Relaxed surfaces of Ti5SbIn2 (I4/mcm)

Miller indices refer to the conventional cell with roughly a = 10.6 Å, c = 5.5 Å. A slab's termination, or an adsorbate's site, needn't be the most stable one. Unless it was free, the lattice is the bulk crystal's, which may come from another functional.

A (110) slab with H added as an adsorbate (1 H, 8 In, 4 Sb and 20 Ti atoms, net moment 0.7 μB), relaxed in r2SCAN with the first 20 atoms held:
33
Lattice="5.4752 0 0 0 14.981 0 0 0 22.1905" pbc="T T F"
Sb 1.369 0 6.354
Sb 4.106 7.491 6.354
In 0 3.745 7.176
In 2.738 11.236 7.176
Ti 2.645 2.336 7.289
Ti 2.83 5.154 7.289
Ti 5.383 9.827 7.289
Ti 0.093 12.645 7.289
Ti 5.412 1.229 8.48
Ti 0.063 6.262 8.48
Ti 2.674 8.719 8.48
Ti 2.801 13.752 8.48
In 2.721 1.249 9.845
Ti 1.362 3.719 9.845
Ti 4.113 3.772 9.845
In 2.754 6.242 9.845
In 5.459 8.739 9.845
Ti 4.1 11.209 9.845
Ti 1.375 11.262 9.845
In 0.016 13.732 9.845
Ti 5.418 1.228 11.215
Ti 0.057 6.263 11.215
Ti 2.686 8.719 11.198
Ti 2.79 13.753 11.198
Ti 2.65 2.343 12.396
Ti 2.825 5.148 12.396
Ti 5.353 9.812 12.433
In 2.738 11.236 12.443
Ti 0.122 12.66 12.433
In 0 3.745 12.518
Sb 1.385 0.004 13.343
Sb 4.09 7.486 13.343
H 0 11.236 13.608

A (110) slab with CO added as an adsorbate (1 C, 8 In, 1 O, 4 Sb and 20 Ti atoms, net moment 0.2 μB), relaxed in r2SCAN with the first 20 atoms held:
34
Lattice="5.4752 0 0 0 14.981 0 0 0 22.1905" pbc="T T F"
Sb 1.369 0 6.354
Sb 4.106 7.491 6.354
In 0 3.745 7.176
In 2.738 11.236 7.176
Ti 2.645 2.336 7.289
Ti 2.83 5.154 7.289
Ti 5.383 9.827 7.289
Ti 0.093 12.645 7.289
Ti 5.412 1.229 8.48
Ti 0.063 6.262 8.48
Ti 2.674 8.719 8.48
Ti 2.801 13.752 8.48
In 2.721 1.249 9.845
Ti 1.362 3.719 9.845
Ti 4.113 3.772 9.845
In 2.754 6.242 9.845
In 5.459 8.739 9.845
Ti 4.1 11.209 9.845
Ti 1.375 11.262 9.845
In 0.016 13.732 9.845
Ti 5.399 1.253 11.19
Ti 2.792 13.752 11.22
Ti 2.835 8.639 11.348
Ti 0.19 6.494 11.562
Ti 2.605 2.322 12.415
Ti 2.694 5.135 12.362
Ti 5.423 9.72 12.411
Ti 0.104 12.595 12.401
In 5.433 3.776 12.501
In 2.786 11.248 12.505
C 1.989 7.087 12.68
O 1.162 8.155 12.696
Sb 1.285 14.966 13.33
Sb 3.928 7.342 13.733

A (110) slab (8 In, 4 Sb and 20 Ti atoms), relaxed in r2SCAN with the first 20 atoms held:
32
Lattice="5.4752 0 0 0 14.981 0 0 0 22.1905" pbc="T T F"
Sb 1.369 0 6.354
Sb 4.106 7.491 6.354
In 0 3.745 7.176
In 2.738 11.236 7.176
Ti 2.645 2.336 7.289
Ti 2.83 5.154 7.289
Ti 5.383 9.827 7.289
Ti 0.093 12.645 7.289
Ti 5.412 1.229 8.48
Ti 0.063 6.262 8.48
Ti 2.674 8.719 8.48
Ti 2.801 13.752 8.48
In 2.721 1.249 9.845
Ti 1.362 3.719 9.845
Ti 4.113 3.772 9.845
In 2.754 6.242 9.845
In 5.459 8.739 9.845
Ti 4.1 11.209 9.845
Ti 1.375 11.262 9.845
In 0.016 13.732 9.845
Ti 5.42 1.234 11.208
Ti 0.065 6.264 11.21
Ti 2.674 8.718 11.208
Ti 2.796 13.747 11.205
Ti 2.634 2.343 12.399
Ti 2.823 5.158 12.403
Ti 5.388 9.826 12.402
Ti 0.101 12.642 12.401
In 5.467 3.749 12.514
In 2.744 11.233 12.514
Sb 1.375 0 13.335
Sb 4.106 7.492 13.337
